Relaxed surfaces of SrSb3S3Br5 (P1)

Miller indices refer to the conventional cell with roughly a = 8.4 Å, b = 4.1 Å, c = 10.1 Å, alpha = 90.0°, beta = 89.5°, gamma = 90.0°. A slab's termination, or an adsorbate's site, needn't be the most stable one. Unless it was free, the lattice is the bulk crystal's, which may come from another functional.

A (100) slab (10 Br, 6 S, 6 Sb and 2 Sr atoms), relaxed in r2SCAN+rVV10 with the first 10 atoms held:
24
Lattice="4.0878 0 0 -0.0699 9.9934 0 0 0 30.6831" pbc="T T F"
Br 4.037 6.185 13.138
Br 2.045 2.84 13.264
Sb 1.958 8.081 13.874
Br -0.055 9.949 14.673
S 1.932 4.939 16.01
Sb 3.873 3.275 16.266
Br -0.033 7.473 17.257
Br 2.081 1.277 17.513
Sb 1.793 5.776 18.386
S 3.996 3.983 18.637
S 1.898 5.173 7.705
Sb 3.834 3.545 8.127
Br 4.01 7.763 8.862
Br 2.052 1.489 9.214
Sb 1.72 6.164 10.081
S 3.961 4.294 10.418
S 1.969 8.965 11.691
Sr 0 1.202 11.794
S 1.984 8.825 20.043
Sr 0.01 1.065 20.167
Br 2.052 2.753 21.445
Br -0.006 6.005 21.421
Sb 1.917 7.901 22.179
Br -0.014 9.721 23.113

A (001) slab (10 Br, 6 S, 6 Sb and 2 Sr atoms), relaxed in r2SCAN+rVV10 with the first 16 atoms held:
24
Lattice="4.0878 0 0 0.0093 8.3114 0 0 0 36.7356" pbc="T T F"
Sb 3.924 3.155 11.912
Br 2.097 0.159 12.393
Br 2.132 4.432 13.891
Sr 0.066 6.961 14.072
Br 0.066 1.612 15.256
S 2.109 6.985 16.281
Sb 2.079 0.843 17.136
Br 0.088 4.234 17.692
Br 0.07 0.136 19.043
Sb 1.914 5.389 19.372
S 2.053 3.027 20.245
S 0.03 5.668 21.16
Sb 3.994 3.308 21.905
Br 2.167 0.312 22.385
Br 2.202 4.585 23.883
Sr 0.136 7.114 24.065
Br 0.049 4.319 7.611
Sb 1.867 5.226 9.429
S 2.004 2.875 10.201
S 4.067 5.524 11.185
Br 0.129 1.732 25.339
S 2.18 6.966 26.227
Sb 2.168 0.761 27.23
Br 0.127 0.074 29.047

A (20-1) slab (15 Br, 9 S, 9 Sb and 3 Sr atoms), relaxed in r2SCAN+rVV10 with the first 15 atoms held:
36
Lattice="4.0878 0 0 -0.149 21.7632 0 0 0 27.9238" pbc="T T F"
S 1.913 3.731 11.915
Br 1.913 21.536 11.905
Br 1.957 12.076 12.391
Br 4.014 8.872 12.592
S 1.89 18.33 13.303
Br 3.949 15.215 13.552
S 3.978 1.844 13.978
Br 4.036 5.597 14.034
Sr 3.935 20.368 14.155
Sb 1.774 3.597 14.43
Sb 1.869 16.687 14.957
Sb 3.784 11.331 15.332
Br 1.993 9.009 15.721
S 1.843 12.967 15.731
Br 1.887 21.312 16.207
Sb 3.746 14.719 7.904
Br 1.99 12.434 8.141
S 1.83 16.396 8.132
S 1.963 9.162 9.402
Br 4.006 5.995 9.675
Br 3.948 18.351 10.205
S 3.895 14.539 10.308
Sr 4.004 11.088 10.389
Sb 1.65 16.397 10.688
Sb 1.963 7.479 11.012
Sb 3.862 2.097 11.579
Br 3.943 18.068 16.413
S 1.959 5.772 17.112
Br 4.063 2.634 17.309
S 3.914 11.026 17.774
Br 3.985 14.766 18.037
Sr 4 7.801 18.071
Sb 1.729 12.717 18.211
Sb 1.901 4.105 18.734
Br 1.949 8.935 19.892
Br -0.032 5.441 20.286

A (10-1) slab (10 Br, 6 S, 6 Sb and 2 Sr atoms), relaxed in r2SCAN+rVV10 with the first 10 atoms held:
24
Lattice="4.0878 0 0 -0.0792 13.0954 0 0 0 26.0581" pbc="T T F"
S 3.898 12.926 10.553
Br 4.014 6.958 11.275
Sb 1.774 1.376 11.496
Br 4.036 3.404 11.7
Br 1.957 10.081 12.016
Br 3.949 12.745 14.042
Br 1.993 6.176 14.309
Sb 3.784 8.512 14.613
S 1.969 2.703 14.711
S 1.843 9.96 15.471
Br 4.006 5.047 7.654
Br 1.993 11.615 7.91
Sb 3.842 0.776 8.321
S 1.959 8.151 8.303
S 1.918 2.256 9.125
Sb 1.955 6.078 9.362
Sr 4.003 9.713 9.792
Sb 1.925 0.677 15.853
Sr 4.004 4.4 16.196
S 3.913 7.519 16.865
Br 4.022 1.57 17.679
Sb 1.732 9.008 17.774
Br 3.985 11.014 18.199
Br 1.95 4.93 18.281

A (10-2) slab (15 Br, 9 S, 9 Sb and 3 Sr atoms), relaxed in r2SCAN+rVV10 with the first 21 atoms held:
36
Lattice="4.0878 0 0 -0.0885 19.5262 0 0 0 31.4176" pbc="T T F"
Br 4.018 3.44 11.953
S 1.913 0.342 12.4
S 3.889 17.13 12.965
Br 1.948 13.964 13.425
S 1.96 6.11 13.578
Sb 1.939 3.809 13.954
Br 1.983 9.527 14.325
Sb 1.686 18.286 14.359
Br 4.036 0.611 15.211
Sb 3.775 11.636 15.372
Sr 4.005 7.261 15.463
Br 4.014 4.11 15.963
Br 3.939 15.826 16.206
S 1.834 12.727 16.654
S 3.898 9.99 17.218
Br 1.957 6.823 17.679
S 1.881 18.496 17.831
Sb 1.86 16.195 18.207
Br 1.993 2.386 18.578
Sb 1.695 11.145 18.613
Br 3.957 12.997 19.464
Br 3.995 10.712 7.534
S 1.946 13.38 9.241
Sb 1.938 11.059 9.447
Br 1.978 16.734 10.056
Sr 3.99 14.285 11.174
Sb 3.752 18.741 11.155
Br 3.998 11.161 11.579
Sb 3.656 4.485 19.553
Sr 3.998 0.081 19.807
Br 3.934 16.451 20.24
S 1.806 5.615 20.887
S 3.875 2.85 21.397
Br 1.854 19.405 21.932
Sb 1.66 3.98 22.754
Br 3.96 5.712 23.844
